Relaxed surfaces of BZr5N4 (R-3m)

Miller indices refer to the conventional cell with roughly a = 3.3 Å, c = 40.2 Å. A slab's termination, or an adsorbate's site, needn't be the most stable one. Unless it was free, the lattice is the bulk crystal's, which may come from another functional.

A (1 0 -1 10) slab (4 B, 16 N and 20 Zr atoms), relaxed in r2SCAN:
40
Lattice="3.2913 0 0 0 16.4309 0 0 0 22.1391" pbc="T T F"
B 0 9.805 7.328
N 0 3.238 7.631
N 0 6.38 7.615
Zr 1.646 8.073 7.618
Zr 1.646 11.61 7.552
N 0 13.32 7.563
N 0 0.029 7.674
Zr 1.646 4.82 7.744
Zr 1.646 1.634 7.81
Zr 1.646 14.85 7.769
N 1.646 4.896 9.821
N 1.646 8.103 9.78
B 1.646 11.491 9.825
N 1.646 1.627 9.917
Zr 0 6.522 9.948
Zr 0 9.82 9.862
Zr 0 13.167 9.936
N 1.646 14.864 9.892
Zr 0 0.046 10.035
Zr 0 3.243 10.002
Zr 1.646 4.947 12.138
Zr 1.646 8.144 12.104
Zr 1.646 1.668 12.191
N 0 6.563 12.222
N 0 9.757 12.247
Zr 1.646 11.454 12.203
N 0 3.294 12.318
B 0 13.13 12.314
Zr 1.646 14.801 12.277
N 0 0.087 12.359
Zr 0 6.556 14.329
Zr 0 3.37 14.395
Zr 0 9.771 14.37
Zr 0 0.117 14.522
N 1.646 1.809 14.524
N 1.646 4.952 14.509
N 1.646 8.161 14.465
N 1.646 11.301 14.576
Zr 0 13.011 14.587
B 1.646 14.816 14.811

A (1 0 -1 10) slab with H added as an adsorbate (8 B, 1 H, 32 N and 40 Zr atoms), relaxed in r2SCAN with the first 40 atoms held:
81
Lattice="6.5826 0 0 0 16.4309 0 0 0 22.1391" pbc="T T F"
B 0 9.805 6.078
B 3.291 9.805 6.078
Zr 1.646 11.61 6.302
Zr 4.937 11.61 6.302
N 0 13.32 6.313
N 3.291 13.32 6.313
N 0 0.029 6.424
N 3.291 0.029 6.424
N 0 3.238 6.381
N 3.291 3.238 6.381
N 0 6.38 6.365
N 3.291 6.38 6.365
Zr 1.646 8.073 6.368
Zr 4.937 8.073 6.368
Zr 1.646 4.82 6.494
Zr 4.937 4.82 6.494
Zr 1.646 14.85 6.519
Zr 4.937 14.85 6.519
Zr 1.646 1.634 6.56
Zr 4.937 1.634 6.56
N 1.646 8.103 8.53
N 4.937 8.103 8.53
N 1.646 4.896 8.571
N 4.937 4.896 8.571
Zr 0 9.82 8.612
Zr 3.291 9.82 8.612
B 1.646 11.491 8.575
B 4.937 11.491 8.575
N 1.646 14.864 8.642
N 4.937 14.864 8.642
N 1.646 1.627 8.667
N 4.937 1.627 8.667
Zr 0 6.522 8.698
Zr 3.291 6.522 8.698
Zr 0 13.167 8.686
Zr 3.291 13.167 8.686
Zr 0 0.046 8.785
Zr 3.291 0.046 8.785
Zr 0 3.243 8.752
Zr 3.291 3.243 8.752
Zr 1.646 8.15 10.848
Zr 1.646 1.669 10.937
Zr 4.937 1.672 10.936
Zr 1.646 4.939 10.883
Zr 4.937 4.942 10.884
Zr 4.937 8.138 10.85
Zr 4.937 11.443 10.943
N 0.006 6.561 10.972
N 3.286 6.561 10.972
N 0 9.759 10.992
N 3.292 9.759 10.992
Zr 1.646 11.456 10.954
Zr 1.646 14.795 11.018
Zr 4.937 14.803 11.017
N 0.005 0.078 11.121
N 3.286 0.078 11.121
N 3.293 3.296 11.067
N 6.581 3.296 11.068
B 3.293 13.13 11.073
B 6.581 13.13 11.073
Zr 0.001 3.38 13.146
Zr 3.29 3.38 13.146
Zr 3.294 6.561 13.08
Zr 6.58 6.561 13.08
Zr 0.006 9.755 13.112
Zr 3.287 9.754 13.112
N 1.646 8.157 13.211
N 4.937 8.164 13.225
Zr 3.311 0.142 13.265
Zr 6.563 0.142 13.266
N 1.645 1.809 13.264
N 4.937 1.801 13.287
N 1.646 4.949 13.257
N 4.937 4.949 13.26
N 1.646 11.292 13.315
N 4.937 11.335 13.31
Zr 3.309 12.993 13.329
Zr 6.564 12.993 13.329
B 4.937 14.821 13.566
B 1.646 14.853 13.626
H 1.647 13.9 14.467

A (1 0 -1 10) slab with H added as an adsorbate (8 B, 1 H, 32 N and 40 Zr atoms), relaxed in r2SCAN with the first 40 atoms held:
81
Lattice="6.5826 0 0 0 16.4309 0 0 0 22.1391" pbc="T T F"
B 0 9.805 6.078
B 3.291 9.805 6.078
Zr 1.646 11.61 6.302
Zr 4.937 11.61 6.302
N 0 13.32 6.313
N 3.291 13.32 6.313
N 0 0.029 6.424
N 3.291 0.029 6.424
N 0 3.238 6.381
N 3.291 3.238 6.381
N 0 6.38 6.365
N 3.291 6.38 6.365
Zr 1.646 8.073 6.368
Zr 4.937 8.073 6.368
Zr 1.646 4.82 6.494
Zr 4.937 4.82 6.494
Zr 1.646 14.85 6.519
Zr 4.937 14.85 6.519
Zr 1.646 1.634 6.56
Zr 4.937 1.634 6.56
N 1.646 8.103 8.53
N 4.937 8.103 8.53
N 1.646 4.896 8.571
N 4.937 4.896 8.571
Zr 0 9.82 8.612
Zr 3.291 9.82 8.612
B 1.646 11.491 8.575
B 4.937 11.491 8.575
N 1.646 14.864 8.642
N 4.937 14.864 8.642
N 1.646 1.627 8.667
N 4.937 1.627 8.667
Zr 0 6.522 8.698
Zr 3.291 6.522 8.698
Zr 0 13.167 8.686
Zr 3.291 13.167 8.686
Zr 0 0.046 8.785
Zr 3.291 0.046 8.785
Zr 0 3.243 8.752
Zr 3.291 3.243 8.752
Zr 1.646 8.136 10.849
Zr 4.937 8.137 10.849
Zr 1.646 1.671 10.936
Zr 4.937 1.67 10.921
Zr 1.646 4.94 10.885
Zr 4.937 4.935 10.888
N 3.292 6.558 10.97
N 6.582 6.558 10.97
N 0 9.752 10.994
N 3.291 9.752 10.994
Zr 1.646 11.448 10.955
Zr 4.937 11.445 10.951
Zr 1.646 14.806 11.032
Zr 4.937 14.796 11.022
N 3.295 0.075 11.121
N 6.579 0.075 11.121
N 0.001 3.294 11.064
N 3.291 3.294 11.064
B 0.003 13.129 11.077
B 3.288 13.129 11.077
Zr 0.004 3.373 13.14
Zr 3.288 3.373 13.14
Zr 3.292 6.544 13.08
Zr 6.581 6.544 13.08
Zr 0.001 9.748 13.116
Zr 3.29 9.748 13.116
N 1.646 8.147 13.212
N 4.937 8.146 13.217
Zr 3.311 0.125 13.262
Zr 6.563 0.125 13.262
N 1.646 1.797 13.276
N 4.937 1.766 13.257
N 1.646 4.937 13.258
N 4.937 4.935 13.267
N 1.646 11.287 13.319
N 4.937 11.293 13.336
Zr 3.306 12.974 13.333
Zr 6.568 12.974 13.333
B 1.646 14.772 13.601
B 4.937 14.807 13.565
H 1.646 15.679 14.498

A (1 0 -1 10) slab (8 B, 32 N and 40 Zr atoms), relaxed in HSE06+D4 with the first 40 atoms held:
80
Lattice="6.5826 0 0 0 16.4309 0 0 0 22.1391" pbc="T T F"
B 0 9.805 6.078
B 3.291 9.805 6.078
Zr 1.646 11.61 6.302
Zr 4.937 11.61 6.302
N 0 13.32 6.313
N 3.291 13.32 6.313
N 0 0.029 6.424
N 3.291 0.029 6.424
N 0 3.238 6.381
N 3.291 3.238 6.381
N 0 6.38 6.365
N 3.291 6.38 6.365
Zr 1.646 8.073 6.368
Zr 4.937 8.073 6.368
Zr 1.646 4.82 6.494
Zr 4.937 4.82 6.494
Zr 1.646 14.85 6.519
Zr 4.937 14.85 6.519
Zr 1.646 1.634 6.56
Zr 4.937 1.634 6.56
N 1.646 8.103 8.53
N 4.937 8.103 8.53
N 1.646 4.896 8.571
N 4.937 4.896 8.571
Zr 0 9.82 8.612
Zr 3.291 9.82 8.612
B 1.646 11.491 8.575
B 4.937 11.491 8.575
N 1.646 14.864 8.642
N 4.937 14.864 8.642
N 1.646 1.627 8.667
N 4.937 1.627 8.667
Zr 0 6.522 8.698
Zr 3.291 6.522 8.698
Zr 0 13.167 8.686
Zr 3.291 13.167 8.686
Zr 0 0.046 8.785
Zr 3.291 0.046 8.785
Zr 0 3.243 8.752
Zr 3.291 3.243 8.752
Zr 1.646 8.139 10.829
Zr 4.937 8.139 10.829
Zr 1.646 1.671 10.911
Zr 4.937 1.671 10.911
Zr 1.646 4.961 10.867
Zr 4.937 4.961 10.867
N 0 6.564 10.933
N 3.291 6.564 10.933
Zr 1.646 11.455 10.93
Zr 4.937 11.455 10.93
N 0 3.302 11.032
N 3.291 3.302 11.032
N 0 9.756 10.958
N 3.291 9.756 10.958
B 0 13.129 11.034
B 3.291 13.129 11.034
Zr 1.646 14.798 10.991
Zr 4.937 14.798 10.991
N 0 0.091 11.076
N 3.291 0.091 11.076
Zr 0 6.553 13.022
Zr 3.291 6.553 13.022
Zr 0 3.373 13.089
Zr 3.291 3.373 13.089
Zr 0 9.763 13.06
Zr 3.291 9.763 13.06
Zr 0 0.127 13.216
Zr 3.291 0.127 13.216
N 1.646 1.82 13.223
N 4.937 1.82 13.223
N 1.646 4.945 13.208
N 4.937 4.945 13.208
N 1.646 8.161 13.166
N 4.937 8.161 13.166
N 1.646 11.288 13.267
N 4.937 11.288 13.267
Zr 0 13.008 13.285
Zr 3.291 13.008 13.285
B 1.646 14.819 13.51
B 4.937 14.819 13.51

A (1 0 -1 10) slab with H added as an adsorbate (8 B, 1 H, 32 N and 40 Zr atoms), relaxed in HSE06+D4 with the first 40 atoms held:
81
Lattice="6.5826 0 0 0 16.4309 0 0 0 22.1391" pbc="T T F"
B 0 9.805 6.078
B 3.291 9.805 6.078
Zr 1.646 11.61 6.302
Zr 4.937 11.61 6.302
N 0 13.32 6.313
N 3.291 13.32 6.313
N 0 0.029 6.424
N 3.291 0.029 6.424
N 0 3.238 6.381
N 3.291 3.238 6.381
N 0 6.38 6.365
N 3.291 6.38 6.365
Zr 1.646 8.073 6.368
Zr 4.937 8.073 6.368
Zr 1.646 4.82 6.494
Zr 4.937 4.82 6.494
Zr 1.646 14.85 6.519
Zr 4.937 14.85 6.519
Zr 1.646 1.634 6.56
Zr 4.937 1.634 6.56
N 1.646 8.103 8.53
N 4.937 8.103 8.53
N 1.646 4.896 8.571
N 4.937 4.896 8.571
Zr 0 9.82 8.612
Zr 3.291 9.82 8.612
B 1.646 11.491 8.575
B 4.937 11.491 8.575
N 1.646 14.864 8.642
N 4.937 14.864 8.642
N 1.646 1.627 8.667
N 4.937 1.627 8.667
Zr 0 6.522 8.698
Zr 3.291 6.522 8.698
Zr 0 13.167 8.686
Zr 3.291 13.167 8.686
Zr 0 0.046 8.785
Zr 3.291 0.046 8.785
Zr 0 3.243 8.752
Zr 3.291 3.243 8.752
Zr 4.937 8.143 10.83
Zr 1.646 8.15 10.826
Zr 1.646 1.678 10.908
Zr 4.937 1.679 10.907
Zr 1.646 4.957 10.86
Zr 4.937 4.963 10.863
N 0.006 6.563 10.934
N 3.286 6.563 10.934
Zr 4.937 11.445 10.918
Zr 1.646 11.457 10.928
N 3.294 3.306 11.03
N 6.58 3.306 11.03
N 0.001 9.761 10.953
N 3.29 9.761 10.953
B 3.293 13.131 11.04
B 6.581 13.131 11.04
Zr 1.646 14.794 10.987
Zr 4.937 14.8 10.985
N 0.004 0.091 11.087
N 3.287 0.091 11.087
Zr 3.294 6.568 13.022
Zr 6.58 6.568 13.022
Zr 0.002 3.388 13.085
Zr 3.29 3.388 13.085
Zr 0.005 9.755 13.054
Zr 3.288 9.754 13.054
Zr 3.313 0.162 13.208
Zr 6.56 0.162 13.208
N 1.645 1.819 13.214
N 4.937 1.812 13.233
N 1.646 4.958 13.204
N 4.937 4.955 13.208
N 1.646 8.168 13.163
N 4.937 8.173 13.177
N 1.646 11.295 13.259
N 4.937 11.335 13.254
Zr 3.31 12.993 13.274
Zr 6.563 12.993 13.274
B 4.937 14.832 13.507
B 1.646 14.853 13.552
H 1.647 13.927 14.42
